Relaxed surfaces of ZrLiPd6 (Fm-3m)

Miller indices refer to the conventional cell with roughly a = 7.9 Å. A slab's termination, or an adsorbate's site, needn't be the most stable one. Unless it was free, the lattice is the bulk crystal's, which may come from another functional.

A (111) slab (2 Li, 12 Pd and 2 Zr atoms), relaxed in RPBE with the first 8 atoms held:
16
Lattice="5.6721 0 0 -2.836 4.9122 0 0 0 21.9468" pbc="T T F"
Pd 2.836 0.009 6.251
Pd 1.426 2.452 6.251
Pd 4.246 2.452 6.251
Zr 0 0 6.423
Pd 0 1.637 8.566
Li 2.836 1.637 8.566
Pd -1.418 4.093 8.566
Pd 1.418 4.093 8.566
Pd 1.419 0.82 10.874
Pd 4.253 0.82 10.874
Pd 2.836 3.273 10.874
Zr 0 3.275 10.954
Li 0 0 13.052
Pd -1.414 2.458 13.162
Pd 1.414 2.458 13.162
Pd 0 4.907 13.162

A (111) slab (2 Li, 12 Pd and 2 Zr atoms), relaxed in RPBE with the first 8 atoms held:
16
Lattice="5.6721 0 0 -2.836 4.9122 0 0 0 21.9468" pbc="T T F"
Pd -1.409 2.461 6.301
Pd 1.409 2.461 6.301
Pd 0 4.901 6.301
Li 0 0 6.387
Pd 1.418 0.819 8.566
Pd 4.254 0.819 8.566
Zr 0 3.275 8.566
Pd 2.836 3.275 8.566
Pd 0 1.635 10.892
Li 2.836 1.637 10.916
Pd -1.421 4.095 10.892
Pd 1.421 4.095 10.892
Zr 0 0 13.034
Pd 2.836 0.008 13.211
Pd 1.425 2.452 13.211
Pd 4.247 2.452 13.211

A (111) slab with H added as an adsorbate (1 H, 2 Li, 12 Pd and 2 Zr atoms), relaxed in RPBE with the first 8 atoms held:
17
Lattice="5.6721 0 0 -2.836 4.9122 0 0 0 21.9468" pbc="T T F"
Pd -1.409 2.461 6.301
Pd 1.409 2.461 6.301
Pd 0 4.901 6.301
Li 0 0 6.387
Pd 1.418 0.819 8.566
Pd 4.254 0.819 8.566
Zr 0 3.275 8.566
Pd 2.836 3.275 8.566
Pd 0 1.637 10.889
Li 2.836 1.636 10.941
Pd -1.417 4.092 10.888
Pd 1.417 4.092 10.888
Zr 2.836 4.91 13.04
Pd -1.415 2.456 13.237
Pd 1.415 2.456 13.237
Pd 0 4.907 13.233
H 2.836 1.635 14.071

A (111) slab with H added as an adsorbate (1 H, 2 Li, 12 Pd and 2 Zr atoms), relaxed in RPBE with the first 8 atoms held:
17
Lattice="5.6721 0 0 -2.836 4.9122 0 0 0 21.9468" pbc="T T F"
Pd -1.409 2.461 6.301
Pd 1.409 2.461 6.301
Pd 0 4.901 6.301
Li 0 0 6.387
Pd 1.418 0.819 8.566
Pd 4.254 0.819 8.566
Zr 0 3.275 8.566
Pd 2.836 3.275 8.566
Pd 0.004 1.634 10.891
Li 2.834 1.638 10.922
Pd -1.416 4.092 10.883
Pd 1.423 4.091 10.891
Zr 5.664 0.004 13.042
Pd 2.814 0.001 13.21
Pd 1.42 2.453 13.205
Pd 4.241 2.473 13.209
H 3.879 1.035 14.205

A (111) slab with H added as an adsorbate (1 H, 2 Li, 12 Pd and 2 Zr atoms), relaxed in RPBE with the first 8 atoms held:
17
Lattice="5.6721 0 0 -2.836 4.9122 0 0 0 21.9468" pbc="T T F"
Pd 2.836 0.009 6.251
Pd 1.426 2.452 6.251
Pd 4.246 2.452 6.251
Zr 0 0 6.423
Pd 0 1.637 8.566
Li 2.836 1.637 8.566
Pd -1.418 4.093 8.566
Pd 1.418 4.093 8.566
Pd 1.425 0.823 10.871
Pd 4.247 0.823 10.871
Pd 2.836 3.266 10.871
Zr 0 3.275 10.955
Li 0 0 13.069
Pd 2.836 0.015 13.197
Pd 1.431 2.449 13.197
Pd 4.241 2.449 13.197
H 0 3.275 13.988

A (111) slab with CO added as an adsorbate (1 C, 2 Li, 1 O, 12 Pd and 2 Zr atoms), relaxed in RPBE with the first 8 atoms held:
18
Lattice="5.6721 0 0 -2.836 4.9122 0 0 0 21.9468" pbc="T T F"
Pd -1.409 2.461 6.301
Pd 1.409 2.461 6.301
Pd 0 4.901 6.301
Li 0 0 6.387
Pd 1.418 0.819 8.566
Pd 4.254 0.819 8.566
Zr 0 3.275 8.566
Pd 2.836 3.275 8.566
Pd -0.002 1.636 10.906
Li 2.834 1.638 10.903
Pd -1.422 4.095 10.906
Pd 1.417 4.095 10.906
Zr 5.669 0 13.008
Pd 2.832 0.014 13.269
Pd 1.426 2.45 13.269
Pd 4.239 2.45 13.267
C 2.833 1.638 14.627
O 2.834 1.639 15.815
